Relaxed structures: amorphous Si39Ge21Se40

A learned potential made each cell by melting and quenching, and DFT then relaxed it at 0 K.

A cell of the glass, with its volume free (21 Ge, 40 Se and 39 Si atoms), relaxed in r2SCAN+rVV10:
100
Lattice="13.6332 0 0 0 13.6332 0 0 0 13.6332" pbc="T T T"
Si 4.022 1.385 0.238
Ge 9.608 1.929 0.358
Si 5.667 8.716 0.577
Si 11.418 10.827 0.793
Se 9.424 9.611 0.87
Ge 9.014 13.218 0.895
Si 3.118 12.924 1.012
Si 2.363 2.815 1.062
Se 3.426 8.601 1.177
Se 13.232 9.481 1.212
Ge 6.064 2.012 1.329
Se 2.516 5.087 1.27
Se 12.477 4.154 1.505
Si 5.163 12.011 1.837
Ge 7.531 5.579 1.942
Se 10.939 12.547 2.217
Ge 0.915 13.043 2.199
Si 6.956 13.552 2.203
Si 10.615 3.027 2.343
Si 6.695 7.763 2.41
Ge 5.929 3.955 2.893
Ge 1.61 1.648 2.995
Se 10.864 6.872 2.951
Si 4.441 7.658 3.03
Si 9.504 4.997 3.118
Ge 3.841 5.33 3.287
Se 3.795 1.399 4.096
Ge 7.833 8.99 4.135
Si 4.841 11.155 4.055
Ge 11.273 1.432 4.185
Se 7.796 13.521 4.327
Ge 13.476 2.702 4.364
Se 13.429 5.167 4.389
Se 1.306 12.254 4.542
Si 10.043 8.145 4.659
Se 0.948 8.505 4.867
Si 4.35 8.983 4.917
Se 11.301 10.058 4.872
Ge 7.096 11.289 4.903
Si 3.432 12.88 4.852
Se 6.873 3.173 4.998
Si 8.903 4.244 5.267
Se 3.218 5.484 5.79
Se 6.308 8.121 5.818
Se 10.491 2.848 6.125
Si 0.989 4.81 6.226
Si 12.996 9.291 6.247
Ge 2.716 8.025 6.549
Se 0.708 2.617 6.642
Si 10.114 7.223 6.782
Se 9.931 12.616 6.938
Se 8.47 5.663 6.985
Si 4.114 13.01 7.074
Ge 7.962 11.14 7.286
Se 6.156 0.372 7.451
Se 13.542 11.168 7.491
Ge 5.185 2.656 7.671
Ge 12.345 7.542 7.753
Ge 9.095 9.046 7.977
Se 4.051 10.885 7.962
Se 0.45 5.937 8.15
Se 2.816 0.879 8.253
Ge 9.806 1.119 8.41
Si 11.563 11.837 8.448
Se 7.134 8.025 8.963
Se 12.024 0.253 9.269
Se 7.001 3.428 9.322
Si 7.235 11.814 9.594
Ge 10.577 10.012 9.736
Si 4.934 11.738 9.911
Se 10.035 5.25 10.103
Si 12.26 8.307 10.063
Si 3.616 13.629 10.22
Ge 1.023 2.621 10.563
Se 3.272 3.569 10.703
Se 8.039 0.062 10.77
Se 1.594 12.844 10.948
Si 6.703 1.999 11.044
Se 0.648 8.96 10.978
Si 7.776 8.161 11.133
Se 3.974 8.45 11.064
Ge 8.592 10.421 11.09
Si 11.756 6.295 11.166
Si 4.387 1.726 11.553
Se 0.035 5.013 11.715
Si 9.03 6.32 11.902
Si 4.351 10.598 11.853
Se 11.039 2.224 12.071
Si 5.769 7.661 12.199
Se 5.436 5.424 12.404
Se 12.117 11.722 12.416
Si 0.305 10.358 12.809
Si 2.394 11.61 12.766
Se 0.811 1.929 13.12
Si 12.674 3.392 13.061
Si 7.535 2.746 13.177
Si 7.539 5.053 13.228
Se 10.874 6.804 13.185
Si 8.352 11.257 13.278
Si 6.016 10.899 13.581

A cell of the glass, with its volume free (21 Ge, 40 Se and 39 Si atoms), relaxed in r2SCAN+rVV10:
100
Lattice="13.7495 0 0 0 13.7495 0 0 0 13.7495" pbc="T T T"
Si 10.755 3.458 0.058
Se 8.427 12.65 0.309
Si 12.44 5.057 0.467
Si 10.555 9.353 0.522
Se 3.62 7.881 0.763
Si 0.615 3.735 1.015
Ge 13.018 9.414 1.001
Si 8.259 1.019 1.298
Si 0.296 1.401 1.341
Si 11.486 12.519 1.51
Se 9.657 7.487 1.655
Si 9.598 11.226 1.706
Si 10.128 2.32 2.014
Se 6.609 5.691 2.19
Se 13.49 11.546 2.236
Si 11.913 0.883 2.262
Si 11.381 6.046 2.326
Si 5.113 7.372 2.408
Se 0.605 8.016 2.358
Se 6.348 9.275 2.569
Se 1.906 4.616 2.709
Se 5.418 12.689 2.681
Si 6.463 0.965 2.877
Se 4.865 2.535 2.899
Se 1.487 0.805 3.227
Si 10.581 4.141 3.494
Si 12.9 6.984 3.811
Si 6.407 4.05 3.943
Ge 8.764 10.735 3.884
Ge 8.077 8.276 3.976
Si 13.171 1.048 4.191
Se 3.674 7.097 4.182
Si 0.443 5.109 4.419
Si 6.879 12.169 4.368
Ge 12.555 3.356 4.649
Se 2.042 10.326 4.597
Se 7.657 0.608 4.896
Se 9.347 5.379 5.014
Si 4.821 5.352 5.172
Se 10.562 11.549 5.275
Ge 12.463 8.047 5.938
Se 3.347 13.724 6.015
Si 5.635 11.142 6.088
Si 3.334 11.465 6.106
Si 0.545 9.647 6.225
Ge 13.24 0.058 6.345
Se 3.505 3.767 6.294
Ge 6.038 2.399 6.381
Se 6.403 8.913 6.354
Ge 1.539 5.21 6.601
Ge 10.538 9.554 6.593
Ge 11.745 3.252 6.948
Si 9.663 4.453 7.11
Ge 5.119 6.637 7.182
Si 13.36 11.563 7.231
Se 11.348 0.95 7.499
Ge 1.579 0.855 7.553
Si 2.72 6.94 7.833
Si 7.604 3.692 7.915
Ge 8.313 9.299 7.927
Si 13.448 4.616 8.037
Ge 12.468 6.854 8.161
Si 1.545 8.924 8.189
Si 6.056 12.128 8.157
Si 5.824 0.726 8.256
Si 2.827 10.859 8.312
Si 10.221 6.132 8.643
Se 11.751 10.523 8.593
Se 8.188 11.566 8.747
Si 6.668 5.746 8.815
Se 1.117 12.385 8.923
Si 7.386 1.99 9.502
Ge 8.351 7.388 9.518
Se 3.956 1.177 9.573
Ge 13.339 8.648 9.741
Se 4.651 11.05 9.65
Se 0.164 3.423 9.941
Ge 2.926 6.121 10.101
Ge 11.096 2.738 10.241
Si 5.082 5.109 10.461
Ge 5.413 2.736 10.632
Se 10.303 5.039 10.652
Se 3.327 8.261 11.058
Se 8.783 1.192 11.153
Ge 1.087 5.085 11.46
Ge 8.364 7.503 12.122
Se 10.306 9.146 12.057
Se 6.625 9.301 12.445
Se 11.872 2.018 12.49
Se 13.143 6.452 12.507
Se 5.635 5.653 12.591
Si 4.94 7.84 12.64
Se 5.53 2.078 12.926
Se 0.905 10.026 13.04
Se 11.796 12.316 12.986
Si 7.774 2.155 13.053
Se 2.206 3.805 13.109
Se 8.637 4.257 13.335
Se 1.401 0.196 13.391
Si 0.192 12.065 13.702

A cell of the glass, with its volume free (21 Ge, 40 Se and 39 Si atoms), relaxed in r2SCAN+rVV10:
100
Lattice="13.6866 0 0 0 13.6866 0 0 0 13.6866" pbc="T T T"
Ge 11.25 8.768 0.026
Si 7.518 11.55 0.309
Se 1.175 13.112 0.31
Se 9.988 5.472 0.465
Ge 11.404 3.274 0.575
Se 3.628 10.598 0.761
Si 12.792 13.147 1.238
Se 5.132 3.35 1.449
Si 5.362 7.299 1.439
Si 6.485 5.236 1.499
Se 3.17 6.699 1.519
Si 8.356 1.245 1.595
Se 13.411 6.924 1.584
Si 5.669 11.063 1.75
Se 8.888 12.674 1.841
Si 2.145 11.88 1.961
Se 12.135 11.117 2.094
Se 9.931 2.575 2.451
Ge 13.099 4.71 2.744
Ge 6.316 1.642 2.776
Se 12.602 0.986 2.938
Se 1.943 3.502 2.98
Si 5.937 9.057 3.033
Si 0.448 10.674 3.139
Si 5.484 13.022 3.085
Se 7.981 5.328 3.184
Si 0.542 8.296 3.243
Si 3.254 13.222 3.518
Si 2.541 7.212 3.673
Se 8.066 8.997 3.984
Si 2.15 1.52 4.177
Si 4.319 8.405 4.636
Si 0.159 0.381 4.802
Ge 2.115 5.108 5.044
Se 6.821 12.746 4.972
Ge 5.954 2.443 5.149
Ge 6.801 4.813 5.134
Si 13.109 7.621 5.11
Se 10.961 8.132 5.15
Se 13.242 5.336 5.265
Si 0.5 11.767 5.286
Ge 2.816 12.09 5.578
Se 5.154 6.57 5.908
Ge 11.034 10.527 5.884
Se 3.488 2.253 6.002
Se 12.719 1.733 6.277
Si 7.719 9.444 6.26
Ge 4.056 10.133 6.292
Si 6.188 11.143 6.525
Ge 8.785 5.318 6.59
Se 0.787 8.319 6.789
Se 9.091 0.569 6.939
Ge 7.285 7.231 7.114
Ge 13.275 10.437 7.134
Ge 3.294 0.125 7.284
Ge 7.022 1.734 7.316
Se 9.409 9.948 7.658
Ge 7.669 3.866 8.28
Si 13.014 0.874 8.377
Ge 5.351 0.443 8.606
Ge 3.394 9.588 8.629
Se 11.283 6.666 8.717
Se 5.37 4.413 8.807
Si 6.306 11.951 8.759
Si 1.566 0.334 8.983
Se 4.219 7.356 8.96
Se 11.694 12.765 8.954
Si 9.679 0.222 9.134
Se 1.184 5.509 9.14
Ge 1.048 10.335 9.171
Se 12.488 2.75 9.571
Se 7.9 7.535 10.025
Si 13.128 6.633 10.089
Se 5.067 10.582 10.084
Si 8.117 12.397 10.2
Si 8.964 3.913 10.253
Se 2.254 2.036 10.352
Si 10.436 2.103 10.354
Si 9.751 6.16 10.38
Se 1.584 12.286 10.449
Si 2.795 6.461 10.493
Si 4.471 1.449 10.631
Si 0.208 8.742 10.802
Si 5.288 3.629 10.945
Se 9.563 10.781 10.937
Si 7.427 3.614 11.979
Se 3.707 4.946 12.009
Se 12.741 5.428 11.991
Se 2.054 8.026 11.975
Se 12.736 10.065 12.189
Ge 7.066 13.226 12.245
Se 4.684 13.639 12.349
Si 10.889 6.734 12.387
Si 7.571 7.713 12.358
Si 10.41 1.69 12.657
Si 8.096 1.569 13.002
Se 5.428 8.205 12.973
Ge 8.897 9.726 12.995
Se 11.614 13.434 12.959
Si 7.827 5.5 13.303

A cell of the glass, with its volume free (21 Ge, 40 Se and 39 Si atoms), relaxed in r2SCAN+rVV10:
100
Lattice="13.6805 0 0 0 13.6805 0 0 0 13.6805" pbc="T T T"
Ge 0.572 1.903 0.14
Se 8.409 2.8 0.085
Ge 10.207 11.85 0.092
Ge 6.246 3.847 0.301
Si 6.315 6.339 0.29
Se 2.638 6.185 0.469
Se 12.1 1.173 0.947
Se 12.191 8.508 0.993
Si 12.18 10.793 0.955
Si 4.462 1.491 1.144
Se 5.538 13.065 1.266
Se 3.627 9.501 1.527
Ge 1.794 12.576 1.732
Si 2.209 1.25 1.78
Se 9.16 13.212 1.771
Se 13.462 4.706 2.052
Si 3.901 11.713 2.11
Se 10.029 6.194 2.304
Ge 6.634 9.215 2.324
Se 5.604 2.982 2.462
Se 6.394 6.719 2.512
Se 8.986 9.761 3.155
Ge 12.06 11.167 3.299
Ge 12.022 1.371 3.366
Ge 9.459 4.158 3.554
Si 10.582 13.061 3.573
Si 11.927 3.823 3.66
Se 0.576 8.011 3.656
Ge 0.588 12.066 3.73
Si 9.854 7.829 3.819
Se 2.124 2.046 3.92
Si 0.745 5.632 3.877
Se 3.051 5.549 3.955
Ge 11.985 8.961 4.399
Si 4.083 11.296 4.444
Ge 0.308 0.62 4.549
Si 5.359 9.303 4.484
Si 3.912 7.439 5.068
Se 9.031 12.757 5.223
Se 4.678 13.36 5.319
Se 13.143 4.674 5.486
Se 1.978 10.833 5.482
Si 1.803 8.41 5.599
Si 9.095 7.09 5.888
Se 9.343 4.844 5.956
Se 5.184 6.153 6.484
Se 6.414 9.732 6.507
Si 12.318 9.557 6.707
Si 13.306 0.347 6.786
Si 6.979 7.568 6.842
Se 7.848 1.545 7.219
Si 12.348 11.885 7.187
Si 10.039 12.382 7.278
Si 3.709 0.027 7.402
Ge 11.683 2.101 7.429
Si 10.315 8.499 7.406
Si 0.422 8.271 7.517
Se 1.551 0.606 8.019
Si 9.753 0.782 8.306
Se 4.448 2.012 8.311
Se 13.299 6.352 8.434
Ge 9.369 10.405 8.502
Se 4.413 11.864 8.494
Se 2.178 8.908 8.918
Si 6.562 1.586 9.068
Se 7.33 7.194 9.072
Ge 11.13 7.13 9.17
Se 9.903 5.113 9.31
Si 12.949 11.77 9.456
Si 12.331 2.225 9.754
Ge 2.291 6.16 9.917
Ge 7.644 9.345 9.976
Se 0.673 3.28 10.176
Si 1.247 10.648 10.171
Se 7.006 3.48 10.299
Si 11.017 10.745 10.293
Si 3.203 11.881 10.441
Se 6.873 13.374 10.352
Si 9.022 0.462 10.571
Si 12.575 0.081 10.729
Se 4.551 6.157 10.822
Si 10.763 3.638 10.857
Ge 11.167 8.528 11.218
Se 2.803 0.196 11.462
Si 8.764 2.601 11.502
Si 10.587 12.718 11.559
Se 4.784 10.678 11.664
Si 8.856 8.669 12.031
Ge 1.169 6.186 12.248
Si 0.629 0.044 12.271
Si 1.202 9.787 12.328
Ge 0.203 3.945 12.425
Ge 13.219 8.045 12.558
Se 4.674 2.508 12.774
Se 11.584 4.534 12.761
Se 8.309 6.571 12.786
Si 4.324 7.059 12.869
Si 3.468 9.258 12.887
Se 8.277 10.481 13.28
Ge 0.474 11.702 13.568

A cell of the glass, with its volume free (21 Ge, 40 Se and 39 Si atoms), relaxed in r2SCAN+rVV10:
100
Lattice="13.7343 0 0 0 13.7343 0 0 0 13.7343" pbc="T T T"
Ge 6.96 2.365 0.045
Si 11.283 3.06 0.109
Se 13.207 10.011 0.525
Se 2.539 5.631 0.642
Si 2.541 12.604 0.617
Si 5.862 0.321 0.754
Ge 9.592 0.103 1.007
Ge 9.203 2.507 1.164
Se 11.888 13.14 1.202
Ge 7.572 12.526 1.319
Se 2.516 1.013 1.415
Se 8.288 8.845 1.389
Se 5.61 3.843 1.544
Se 12.914 3.442 1.676
Se 9.133 5.774 2.056
Ge 4.324 8.888 2.178
Si 3.016 10.938 2.27
Se 13.007 6.93 2.538
Si 4.578 0.975 2.641
Si 13.144 9.211 2.657
Ge 6.795 5.849 2.819
Si 6.59 9.34 2.903
Se 11.238 10.403 3.08
Ge 9.401 3.715 3.299
Si 6.637 11.651 3.285
Ge 2.536 7.638 3.525
Ge 4.408 12.481 3.506
Si 11.83 3.698 3.762
Se 1.359 9.989 3.795
Se 13.73 0.252 4.127
Se 9.534 13.727 4.134
Si 12.414 5.908 4.576
Ge 7.307 4.104 4.694
Se 3.092 2.162 4.984
Si 10.67 9.568 5.102
Si 7.854 12.464 5.1
Si 12.526 1.853 5.237
Si 6.987 9.003 5.213
Ge 10.688 7.213 5.668
Si 1.527 0.789 5.78
Ge 3.538 7.966 5.843
Si 8.68 10.465 5.941
Si 4.366 12.261 5.866
Si 10.547 0.86 5.988
Ge 5.406 2.224 6.109
Se 0.398 5.505 6.114
Se 8.752 5.63 6.114
Se 5.072 9.928 6.375
Se 12.519 9.997 6.366
Se 4.983 6.042 6.482
Si 7.026 7.109 6.647
Ge 6.278 13.558 6.573
Se 2.28 12.602 6.829
Se 9.11 2.329 7.029
Se 0.076 1.968 7.158
Si 11.837 8.14 7.608
Se 10.833 13.012 7.639
Si 0.235 7.159 7.729
Se 2.035 8.583 7.665
Si 8.803 9.991 8.204
Se 4.606 2.576 8.457
Si 9.291 0.683 8.612
Si 7.614 8.07 8.725
Si 7.159 13.466 8.836
Se 11.131 4.25 9.023
Se 4.15 11.528 9.324
Ge 10.713 9.159 9.49
Se 5.5 8.21 9.578
Si 7.772 11.387 9.75
Si 5.639 1.174 9.919
Ge 0.301 6.467 10.111
Se 9.119 7.412 10.325
Se 7.49 4.533 10.384
Si 5.773 10.325 10.382
Ge 10.174 1.505 10.709
Si 9.603 3.827 10.724
Si 12.636 4.607 10.724
Se 2.601 6.686 10.752
Se 1.768 0.194 10.883
Ge 4.081 13.337 10.897
Se 0.24 2.925 11.33
Se 11.438 11.473 11.301
Se 1.509 10.476 11.364
Si 6.313 2.829 11.484
Se 12.734 7.809 11.621
Si 9.157 11.58 11.682
Se 4.184 3.578 11.858
Ge 12.178 1.564 12.141
Se 8.784 0.115 12.282
Se 10.895 4.97 12.42
Si 1.096 12.445 12.502
Si 0.676 8.845 12.728
Si 5.552 10.368 12.691
Si 12.522 13.014 12.74
Si 2.526 7.429 12.912
Se 6.013 6.724 13.032
Ge 4.611 12.52 13.126
Si 4.603 5.027 13.574
Si 4.553 8.429 13.581
Ge 7.795 10.632 13.561

A cell of the glass, with its volume free (21 Ge, 40 Se and 39 Si atoms), relaxed in r2SCAN+rVV10:
100
Lattice="13.8883 0 0 0 13.8883 0 0 0 13.8883" pbc="T T T"
Si 11.051 8.903 0.22
Ge 1.096 12.666 0.512
Si 10.538 6.705 0.699
Se 12.207 5.107 0.847
Se 0.538 1.033 1.01
Se 11.663 12.341 1.042
Si 0.93 7.674 1.746
Ge 7.711 11.367 1.871
Si 7.144 8.905 2.009
Si 11.749 10.247 2.024
Ge 3.259 6.961 2.072
Si 4.062 10.634 2.06
Si 7.992 4.977 2.215
Ge 8.843 7.165 2.429
Si 13.56 5.868 2.547
Ge 1.768 11.336 2.498
Se 5.491 12.322 2.538
Se 9.638 3.425 2.644
Se 3.23 4.702 2.766
Si 0.087 9.609 2.771
Ge 4.887 8.57 2.984
Ge 0.394 1.334 3.415
Se 6.384 4.27 3.69
Ge 1.091 4.225 3.818
Se 3.013 0.879 3.875
Se 11.18 0.188 4.1
Se 7.36 0.77 4.149
Si 10.596 10.108 4.076
Ge 1.244 13.027 4.168
Si 8.148 2.96 4.321
Se 11.93 6.277 4.256
Si 10.007 7.801 4.393
Se 8.559 11.231 4.376
Si 9.131 13.447 4.889
Ge 6.205 8.055 5.098
Si 0.012 9.262 5.107
Ge 2.695 2.473 5.806
Si 13.511 7.069 5.804
Se 1.319 5.657 5.854
Si 11.943 10.213 5.965
Se 1.996 9.953 6.076
Se 5.843 10.245 6.27
Si 11.589 0.111 6.366
Se 9.018 3.373 6.376
Si 1.273 12.132 6.375
Se 5.159 2.978 6.523
Ge 8.761 7.738 6.455
Se 4.537 6.99 6.85
Se 12.407 2.182 6.872
Ge 12.858 12.119 7.079
Se 9.496 13.451 7.131
Si 8.155 5.383 7.196
Ge 2.121 0.355 7.343
Si 5.709 4.988 7.446
Si 10.916 8.58 7.365
Se 12.412 6.856 7.782
Si 5.46 8.911 7.996
Si 0.13 1.433 8.314
Se 1.226 3.454 8.746
Se 3.89 9.971 9.229
Se 9.182 5.185 9.277
Se 7.189 8.238 9.303
Si 12.622 11.242 9.313
Se 3.561 0.408 9.417
Se 10.76 9.781 9.416
Se 0.491 9.851 9.507
Se 8.013 1.508 9.554
Se 1.958 6.724 9.675
Si 5.474 4.797 9.757
Si 2.486 2.337 10.233
Ge 7.564 3.741 10.268
Si 13.013 1.012 10.42
Si 3.52 8.129 10.538
Ge 12.702 8.323 10.525
Ge 5.669 6.978 10.674
Ge 1.907 12.903 10.902
Se 11.455 2.56 10.996
Si 12.286 12.758 11.098
Se 9.997 12.861 11.057
Si 9.571 1.205 11.186
Si 4.049 3.713 11.298
Ge 0.628 5.887 11.639
Se 1.031 1.368 11.78
Se 5.213 2.197 12.573
Si 7.295 3.194 12.586
Si 2.913 8.711 12.69
Ge 12.841 9.492 12.679
Se 6.118 10.741 12.658
Se 9.559 5.712 12.766
Se 9.26 9.551 12.785
Se 2.824 4.946 12.876
Si 6.213 6.87 12.993
Se 3.248 12.74 13.069
Ge 0.747 7.928 13.243
Si 13.078 11.821 13.155
Se 8.746 1.603 13.292
Si 7.191 8.908 13.607
Si 4.036 10.544 13.595
Si 3.99 6.887 13.698
Si 7.563 5.138 13.784
